Relaxed surfaces of HfTlCsNa2O4 (Ima2)

Miller indices refer to the conventional cell with roughly a = 12.2 Å, b = 9.6 Å, c = 5.8 Å. A slab's termination, or an adsorbate's site, needn't be the most stable one. Unless it was free, the lattice is the bulk crystal's, which may come from another functional.

A (010) slab (6 Cs, 6 Hf, 12 Na, 24 O and 6 Tl atoms), relaxed in r2SCAN+rVV10:
54
Lattice="5.7878 0 0 0 12.2093 0 0 0 30.1664" pbc="T T F"
Na 5.749 0.77 8.397
Na 5.749 5.335 8.397
Tl 2.379 3.052 8.588
Cs 5.281 9.157 9.001
O 3.802 1.39 9.109
O 3.802 4.715 9.109
O 1.302 6.882 9.136
O 1.302 11.432 9.136
Hf 2.692 0.086 10.151
Hf 2.692 6.018 10.151
O 3.806 7.339 11.12
O 3.806 10.975 11.12
O 1.766 1.035 11.544
Cs 5.216 3.052 11.535
O 1.766 5.07 11.544
Tl 2.271 9.157 11.48
Na 5.747 6.419 11.946
Na 5.747 11.895 11.946
Na 2.874 6.391 13.2
Na 2.874 11.923 13.2
O 4.646 0.938 13.79
O 4.646 5.166 13.79
Tl 5.226 9.157 13.784
Cs 2.361 3.052 13.874
O 1.02 7.389 14.028
O 1.02 10.925 14.028
Hf 5.73 0 15.083
Hf 5.73 6.105 15.083
O 1.02 1.284 16.139
O 1.02 4.821 16.139
Cs 2.361 9.157 16.292
Tl 5.226 3.052 16.382
O 4.646 7.043 16.377
O 4.646 11.271 16.377
Na 2.874 0.286 16.967
Na 2.874 5.818 16.967
Na 5.747 0.315 18.22
Na 5.747 5.79 18.22
O 1.766 7.139 18.623
Cs 5.216 9.157 18.631
O 1.766 11.175 18.623
Tl 2.271 3.052 18.686
O 3.806 1.235 19.047
O 3.806 4.87 19.047
Hf 2.692 6.191 20.015
Hf 2.692 12.123 20.015
O 1.302 0.777 21.031
O 1.302 5.328 21.031
O 3.802 7.495 21.057
O 3.802 10.819 21.057
Cs 5.281 3.052 21.166
Tl 2.379 9.157 21.579
Na 5.749 6.874 21.769
Na 5.749 11.44 21.769
